Relaxed structures from a DFT study of the reaction Cu(acac)2* → Cu(CH3C(O)CHC(CH2)O)(acac)* + H* on Al-terminated θ-CuAl2(001) precovered with 5.5 CH3 per nm²

They can include metastable forms and reference structures, such as a clean host or a free molecule. Learned potentials proposed many of the starting structures, and made any amorphous part.

A slab (Al80C10Cu30H30), relaxed in rev-vdW-DF2 with the first 60 atoms held:
150
Lattice="13.5152 0 0 0 13.5152 0 0 0 25" pbc="T T F"
Al 2.275 0.068 6
Al 5.474 0.428 6
Al 13.447 2.275 6
Al 3.131 2.635 6
Al 7.681 2.771 6
Al 10.88 3.131 6
Al 5.338 4.978 6
Al 8.537 5.338 6
Al 13.087 5.474 6
Al 2.771 5.834 6
Al 10.744 7.681 6
Al 0.428 8.041 6
Al 4.978 8.177 6
Al 8.177 8.537 6
Al 2.635 10.384 6
Al 5.834 10.744 6
Al 10.384 10.88 6
Al 0.068 11.24 6
Al 8.041 13.087 6
Al 11.24 13.447 6
Cu 0 0 7.218
Cu 9.461 1.352 7.218
Cu 5.406 2.703 7.218
Cu 1.352 4.055 7.218
Cu 10.812 5.406 7.218
Cu 6.758 6.758 7.218
Cu 2.703 8.109 7.218
Cu 12.164 9.461 7.218
Cu 8.109 10.812 7.218
Cu 4.055 12.164 7.218
Al 3.987 0.924 8.435
Al 7.186 1.284 8.435
Al 11.736 1.419 8.435
Al 1.419 1.779 8.435
Al 9.393 3.627 8.435
Al 12.591 3.987 8.435
Al 3.627 4.122 8.435
Al 6.826 4.482 8.435
Al 1.284 6.33 8.435
Al 4.482 6.69 8.435
Al 9.033 6.826 8.435
Al 12.232 7.186 8.435
Al 6.69 9.033 8.435
Al 9.889 9.393 8.435
Al 0.924 9.529 8.435
Al 4.122 9.889 8.435
Al 12.096 11.736 8.435
Al 1.779 12.096 8.435
Al 6.33 12.232 8.435
Al 9.529 12.591 8.435
Cu 0 0 9.653
Cu 9.461 1.352 9.653
Cu 5.406 2.703 9.653
Cu 1.352 4.055 9.653
Cu 10.812 5.406 9.653
Cu 6.758 6.758 9.653
Cu 2.703 8.109 9.653
Cu 12.164 9.461 9.653
Cu 8.109 10.812 9.653
Cu 4.055 12.164 9.653
Al 5.262 5.033 10.727
Al 11.249 13.391 10.738
Al 2.286 0.099 10.765
Al 5.462 0.403 10.823
Al 3.111 2.642 10.821
Al 7.677 2.801 10.796
Al 10.988 3.127 10.795
Al 8.549 5.38 10.82
Al 5.836 10.762 10.827
Al 10.373 10.855 10.8
Al 0.08 11.242 10.834
Al 8.001 13.074 10.786
Al 0.019 2.27 10.946
Al 2.698 5.85 10.882
Al 10.728 7.698 10.899
Al 0.399 7.972 10.86
Al 4.967 8.177 10.859
Al 8.223 8.542 10.874
Al 2.698 10.361 10.887
Al 13.082 5.426 10.986
Cu 9.434 1.336 12.083
Cu 5.41 2.643 12.102
Cu 10.801 5.407 12.135
Cu 6.793 6.793 12.12
Cu 12.139 9.516 12.131
Cu 8.117 10.837 12.113
Cu 0 13.492 12.116
Cu 1.354 4.036 12.229
Cu 2.75 8.07 12.216
Cu 4.118 12.144 12.152
Al 9.779 12.602 12.948
Al 3.753 0.98 13.008
Al 7.115 1.035 12.995
Al 11.732 1.438 12.979
Al 9.303 3.572 12.995
Al 3.822 4.274 12.975
Al 6.769 4.457 13.024
Al 6.469 9.15 12.951
Al 0.969 9.639 12.974
Al 1.819 12.138 13.035
Al 12.239 7.208 13.12
Al 12.567 4.035 13.431
Al 10.054 9.953 13.441
Al 1.175 1.789 13.546
Al 8.858 6.269 13.482
Al 6.278 11.958 13.532
Al 1.945 6.105 13.587
Al 4.718 6.908 13.564
Al 3.866 10.001 13.579
Al 12.403 11.708 13.554
C 12.638 7.529 15.044
H 0.038 8.128 15.184
C 12.114 4.114 15.388
H 11.799 8.154 15.385
C 9.587 9.788 15.372
C 1.028 1.744 15.539
C 8.967 6.486 15.454
C 5.115 7.086 15.522
H 8.666 9.207 15.519
C 3.435 10.136 15.533
C 12.684 11.696 15.537
C 6.388 11.917 15.529
H 11.584 3.183 15.648
H 11.436 4.953 15.602
C 1.884 6.021 15.58
H 12.701 6.649 15.691
H 5.925 7.804 15.721
H 9.385 10.816 15.712
H 9.875 7.004 15.788
H 2.575 9.501 15.8
H 3.187 11.172 15.814
H 0.091 12.224 15.826
H 7.317 12.424 15.835
H 1.6 0.876 15.904
H 0.002 1.664 15.923
H 0.987 5.501 15.935
H 2.763 5.456 15.926
H 8.977 5.473 15.888
H 5.442 6.1 15.897
H 8.092 7.015 15.857
H 12.745 10.668 15.929
H 1.488 2.65 15.967
H 1.914 7.017 16.046
H 10.37 9.371 16.019
H 6.395 10.903 15.956
H 11.838 12.196 16.035
H 5.542 12.471 15.967
H 12.987 4.182 16.052
H 4.239 7.394 16.107
H 4.293 9.82 16.144
